Relaxed structures: Pmn21 Ag3PS4(100) on Fddd Sc2Te3(001)

3 cells of Ag3PS4(100) on 3 of Sc2Te3(001), with [010] along [110]; the film is strained by +4.4% and +4.0% in the plane and −4.3% along its normal. The learned potential PET-MAD placed the film on the substrate, for up to three pairs of terminations. DFT then relaxed up to 6 Å on each side of the interface, with the rest of the substrate held and the rest of the film rigid, and the same atoms of each slab alone.

The interface (54 Ag, 18 P, 72 S, 48 Sc and 72 Te atoms), relaxed in r2SCAN+rVV10:
264
Lattice="7.1562 0 0 0.009 20.2377 0 0 0 60.48" pbc="T T F"
Te 2.53 1.778 7.373
Te 7.02 4.969 7.368
Te 4.918 8.524 7.373
Te 2.253 11.715 7.368
Te 0.15 15.27 7.373
Te 4.641 18.461 7.368
Sc 4.773 3.379 7.918
Sc 0.006 10.125 7.918
Sc 2.394 16.871 7.918
Sc 3.577 0.004 9.416
Sc 1.194 3.374 9.416
Sc 5.965 6.75 9.416
Sc 3.582 10.12 9.416
Sc 1.198 13.496 9.416
Sc 5.97 16.866 9.416
Te 6.024 1.582 9.623
Te 3.517 5.167 9.624
Te 1.256 8.328 9.623
Te 5.905 11.912 9.624
Te 3.644 15.074 9.623
Te 1.137 18.658 9.624
Te 2.397 1.708 11.54
Te 7.152 5.039 11.54
Te 4.786 8.453 11.54
Te 2.384 11.785 11.54
Te 0.018 15.199 11.54
Te 4.773 18.531 11.54
Sc 4.773 3.376 11.61
Sc 0.005 10.121 11.61
Sc 2.394 16.867 11.61
Te 5.963 1.687 13.617
Sc 1.194 3.373 13.646
Te 3.581 5.059 13.617
Te 1.196 8.433 13.617
Sc 3.583 10.119 13.646
Te 5.97 11.805 13.617
Te 3.584 15.179 13.617
Sc 5.971 16.865 13.646
Te 1.202 18.55 13.617
Sc 0 0 15.684
Te 2.404 1.661 15.675
Sc 4.772 3.373 15.665
Te 7.141 5.084 15.675
Sc 2.388 6.746 15.684
Te 4.792 8.407 15.675
Sc 0.005 10.119 15.665
Te 2.373 11.83 15.675
Sc 4.777 13.492 15.684
Te 0.025 15.153 15.675
Sc 2.393 16.865 15.665
Te 4.761 18.576 15.675
Te 5.965 1.685 17.732
Sc 1.194 3.373 17.703
Te 3.58 5.061 17.732
Te 1.197 8.431 17.732
Sc 3.583 10.119 17.703
Te 5.968 11.806 17.732
Te 3.585 15.177 17.732
Sc 5.971 16.865 17.703
Te 1.2 18.552 17.732
Sc 0 0 19.827
Te 2.386 1.688 19.799
Te 0.003 5.058 19.799
Sc 2.388 6.746 19.827
Te 4.774 8.434 19.799
Te 2.391 11.804 19.799
Sc 4.777 13.492 19.827
Te 0.006 15.179 19.799
Te 4.78 18.55 19.799
Sc 1.194 3.373 21.846
Sc 3.583 10.119 21.846
Sc 5.971 16.865 21.846
Sc 3.578 0 21.865
Te 5.947 1.712 21.856
Te 3.598 5.034 21.856
Sc 5.967 6.746 21.865
Te 1.179 8.457 21.856
Te 5.987 11.78 21.856
Sc 1.199 13.492 21.865
Te 3.567 15.203 21.856
Te 1.219 18.526 21.856
Sc 0 0 23.885
Te 2.387 1.686 23.913
Te 7.158 5.06 23.913
Sc 2.388 6.746 23.885
Te 4.776 8.432 23.913
Te 2.39 11.806 23.913
Sc 4.777 13.492 23.885
Te 0.008 15.177 23.913
Te 4.778 18.552 23.913
Te 6.005 1.715 25.902
Te 5.938 11.775 25.944
Te 1.258 18.563 25.923
Sc 3.634 0.025 25.976
Te 3.588 5.088 25.967
Sc 5.96 6.746 26.005
Te 1.183 8.43 25.981
Sc 1.141 13.467 25.974
Te 3.524 15.152 25.962
Te 4.891 18.482 27.936
Sc 0.075 0.061 27.967
Sc 4.848 3.338 28.007
Sc 4.725 13.445 27.994
Te 7.066 15.211 28.05
Sc 2.366 16.894 27.975
Te 2.497 1.709 28.052
Te 0.03 5.062 28.063
Sc 2.39 6.757 28.073
Te 4.753 8.441 28.091
Sc 7.115 10.059 28.051
Te 2.315 11.752 28.06
Sc 0.953 13.37 29.935
Te 1.479 18.711 29.946
Sc 3.933 0.037 29.969
Te 6.185 1.761 29.993
Te 3.626 5.013 29.98
Te 5.808 11.731 29.966
Te 3.378 15.128 30.025
Sc 5.992 6.734 30.075
Te 1.205 8.458 30.192
S 5.208 18.503 31.57
Ag 1.74 6.158 31.736
S 6.605 5.041 32.092
Ag 3.015 13.736 32.226
S 3.564 0.976 32.537
S 5.29 8.049 32.464
Ag 0.511 18.609 32.497
S 0.767 12.499 32.632
S 5.85 15.075 33.061
P 4.313 19.404 33.133
P 5.477 6.219 33.324
S 4.47 12.019 33.335
S 3.588 5.376 33.626
P 6.202 13.131 33.656
S 2.727 18.273 33.757
Ag 3.85 2.934 34.02
Ag 4.033 9.546 34.043
Ag 3.694 15.892 33.968
Ag 1.872 6.831 34.741
S 5.756 19.464 34.717
Ag 6.457 17.036 34.753
Ag 2.278 13.246 34.865
Ag 1.298 20.162 34.952
S 6.441 6.265 35.163
S 1.569 9.323 35.199
S 1.239 2.472 35.284
S 1.429 15.765 35.388
S 6.673 12.855 35.623
Ag 6.155 3.778 35.679
Ag 6.33 10.33 35.67
S 4.279 2.314 36.732
S 4.408 8.987 36.841
P 2.334 3.133 36.912
S 2.349 5.183 36.943
S 4.376 15.972 36.856
Ag 4.619 6.289 37.005
P 2.497 9.877 36.965
Ag 4.612 13.471 37
P 2.409 16.642 36.977
S 2.326 18.703 37.002
Ag 4.669 19.776 37.003
S 2.598 11.918 37.053
S 1.381 2.479 38.629
Ag 6.025 3.333 38.571
S 1.384 9.225 38.629
Ag 6.028 10.079 38.571
S 1.387 15.971 38.629
Ag 6.031 16.825 38.571
S 6.315 5.839 38.938
S 6.318 12.585 38.938
S 6.321 19.331 38.938
Ag 1.676 6.705 38.98
Ag 1.679 13.451 38.98
Ag 1.682 20.197 38.98
S 5.21 1.817 40.588
Ag 2.954 2.993 40.59
S 3.371 5.645 40.586
P 5.249 6.507 40.587
S 5.213 8.563 40.588
Ag 2.957 9.739 40.59
S 3.374 12.391 40.586
P 5.252 13.253 40.587
S 5.216 15.309 40.588
Ag 2.96 16.484 40.59
S 3.377 19.137 40.586
P 5.255 19.999 40.587
S 6.316 5.841 42.237
Ag 1.678 6.701 42.193
S 6.319 12.587 42.237
Ag 1.681 13.447 42.193
S 6.322 19.333 42.237
Ag 1.684 20.193 42.193
S 1.38 2.477 42.551
Ag 6.025 3.339 42.602
S 1.383 9.223 42.551
Ag 6.028 10.084 42.602
S 1.386 15.969 42.551
Ag 6.032 16.83 42.602
S 4.327 2.256 44.202
P 2.442 3.128 44.207
S 2.469 5.187 44.205
Ag 4.77 6.355 44.205
S 4.33 9.002 44.202
P 2.445 9.874 44.207
S 2.472 11.933 44.205
Ag 4.773 13.101 44.205
S 4.333 15.747 44.202
P 2.448 16.62 44.207
S 2.475 18.678 44.205
Ag 4.776 19.847 44.205
Ag 6.025 3.333 45.806
Ag 6.028 10.079 45.806
Ag 6.031 16.825 45.806
S 1.381 2.479 45.864
S 1.384 9.225 45.864
S 1.387 15.971 45.864
S 6.315 5.839 46.173
Ag 1.676 6.705 46.214
S 6.318 12.585 46.173
Ag 1.679 13.451 46.214
S 6.321 19.331 46.173
Ag 1.682 20.197 46.214
S 5.21 1.817 47.822
Ag 2.954 2.993 47.825
S 3.371 5.645 47.82
P 5.249 6.507 47.822
S 5.213 8.563 47.822
Ag 2.957 9.739 47.825
S 3.374 12.391 47.82
P 5.252 13.253 47.822
S 5.216 15.309 47.822
Ag 2.96 16.484 47.825
S 3.377 19.137 47.82
P 5.255 19.999 47.822
S 6.253 5.858 49.53
S 6.256 12.604 49.53
S 6.259 19.349 49.53
Ag 1.631 6.572 49.598
Ag 1.634 13.318 49.598
Ag 1.637 20.064 49.598
Ag 6.173 3.329 49.689
Ag 6.176 10.075 49.689
Ag 6.179 16.821 49.689
S 1.449 2.425 49.775
S 1.452 9.171 49.775
S 1.455 15.917 49.775
Ag 4.197 6.436 50.943
Ag 4.2 13.182 50.943
Ag 4.203 19.928 50.943
S 4.321 2.225 51.319
S 4.324 8.971 51.319
S 4.327 15.717 51.319
P 2.387 3.047 51.545
P 2.39 9.793 51.545
P 2.393 16.539 51.545
S 2.32 5.072 51.779
S 2.323 11.818 51.779
S 2.326 18.564 51.779
Ag 6.402 2.445 52.452
Ag 6.405 9.191 52.452
Ag 6.408 15.937 52.452
S 1.502 2.133 53.124
S 1.505 8.879 53.124
S 1.508 15.625 53.124

The strained slab of Pmn21 Ag3PS4(100) alone (54 Ag, 18 P and 72 S atoms), relaxed in r2SCAN+rVV10:
144
Lattice="7.1562 0 0 0.009 20.2377 0 0 0 34.56" pbc="T T F"
S 6.217 5.485 6.584
S 6.218 12.23 6.581
S 6.224 18.977 6.582
Ag 1.321 5.869 7.234
Ag 1.321 12.615 7.233
Ag 1.328 19.36 7.232
S 5.417 1.714 7.876
S 5.418 8.461 7.873
S 5.422 15.205 7.876
P 5.341 6.433 8.14
P 5.343 13.176 8.138
P 5.349 19.924 8.14
S 3.395 5.621 8.376
S 3.396 12.37 8.375
S 3.402 19.113 8.376
Ag 3.557 3.114 8.704
Ag 3.559 9.864 8.702
Ag 3.563 16.607 8.703
S 6.263 5.838 9.928
S 6.263 12.579 9.928
S 6.27 19.328 9.928
Ag 6.16 3.255 9.978
Ag 1.544 6.691 10.013
Ag 6.166 9.996 9.968
Ag 1.54 13.436 10.015
Ag 6.167 16.746 9.974
Ag 1.55 20.184 10.011
S 1.498 2.481 10.121
S 1.502 9.226 10.121
S 1.504 15.971 10.121
S 4.4 2.32 11.786
P 2.484 3.135 11.833
S 4.404 9.069 11.784
P 2.487 9.881 11.833
S 4.406 15.813 11.785
P 2.49 16.626 11.832
S 2.538 5.184 11.872
Ag 4.737 6.518 11.871
S 2.541 11.93 11.871
Ag 4.741 13.262 11.87
S 2.543 18.675 11.871
Ag 4.744 20.006 11.87
Ag 6.064 3.333 13.427
Ag 6.067 10.079 13.427
Ag 6.07 16.825 13.427
S 1.421 2.48 13.485
S 1.424 9.225 13.485
S 1.427 15.971 13.485
S 6.355 5.84 13.794
Ag 1.715 6.705 13.835
S 6.358 12.586 13.794
Ag 1.718 13.451 13.835
S 6.361 19.332 13.794
Ag 1.721 20.197 13.835
S 5.25 1.818 15.443
Ag 2.994 2.993 15.446
S 3.411 5.645 15.441
P 5.289 6.508 15.443
S 5.253 8.564 15.443
Ag 2.996 9.739 15.446
S 3.414 12.391 15.441
P 5.292 13.254 15.443
S 5.256 15.309 15.443
Ag 2.999 16.485 15.446
S 3.417 19.137 15.441
P 5.295 20 15.443
Ag 1.718 6.702 17.049
Ag 1.721 13.448 17.049
Ag 1.724 20.194 17.049
S 6.355 5.842 17.092
S 6.358 12.588 17.092
S 6.362 19.334 17.092
S 1.42 2.478 17.407
S 1.423 9.224 17.407
S 1.426 15.97 17.407
Ag 6.065 3.339 17.457
Ag 6.068 10.085 17.457
Ag 6.071 16.831 17.457
S 4.366 2.256 19.058
P 2.482 3.128 19.062
S 2.509 5.187 19.061
Ag 4.809 6.355 19.061
S 4.369 9.002 19.058
P 2.485 9.874 19.062
S 2.512 11.933 19.061
Ag 4.812 13.101 19.061
S 4.372 15.748 19.058
P 2.488 16.62 19.062
S 2.515 18.679 19.061
Ag 4.815 19.847 19.061
S 1.421 2.48 20.72
Ag 6.064 3.333 20.661
S 1.424 9.225 20.72
Ag 6.067 10.079 20.661
S 1.427 15.971 20.72
Ag 6.07 16.825 20.661
S 6.355 5.84 21.029
S 6.358 12.586 21.029
S 6.361 19.332 21.029
Ag 1.715 6.705 21.07
Ag 1.718 13.451 21.07
Ag 1.721 20.197 21.07
S 5.25 1.818 22.678
Ag 2.994 2.993 22.68
S 3.411 5.645 22.676
P 5.289 6.508 22.677
S 5.253 8.564 22.678
Ag 2.996 9.739 22.68
S 3.414 12.391 22.676
P 5.292 13.254 22.677
S 5.256 15.309 22.678
Ag 2.999 16.485 22.68
S 3.417 19.137 22.676
P 5.295 20 22.677
S 6.293 5.858 24.386
S 6.296 12.604 24.386
S 6.299 19.35 24.386
Ag 6.213 3.329 24.544
Ag 1.671 6.572 24.454
Ag 6.216 10.075 24.544
Ag 1.674 13.318 24.454
Ag 6.219 16.821 24.544
Ag 1.677 20.064 24.454
S 1.488 2.425 24.631
S 1.491 9.171 24.631
S 1.494 15.917 24.631
Ag 4.236 6.437 25.799
Ag 4.239 13.183 25.799
Ag 4.242 19.929 25.799
S 4.36 2.225 26.175
S 4.363 8.971 26.175
S 4.366 15.717 26.175
P 2.427 3.048 26.4
P 2.43 9.793 26.4
P 2.433 16.539 26.4
S 2.36 5.072 26.635
S 2.363 11.818 26.635
S 2.366 18.564 26.635
Ag 6.441 2.445 27.308
Ag 6.444 9.191 27.308
Ag 6.447 15.937 27.308
S 1.542 2.134 27.98
S 1.545 8.88 27.98
S 1.548 15.626 27.98
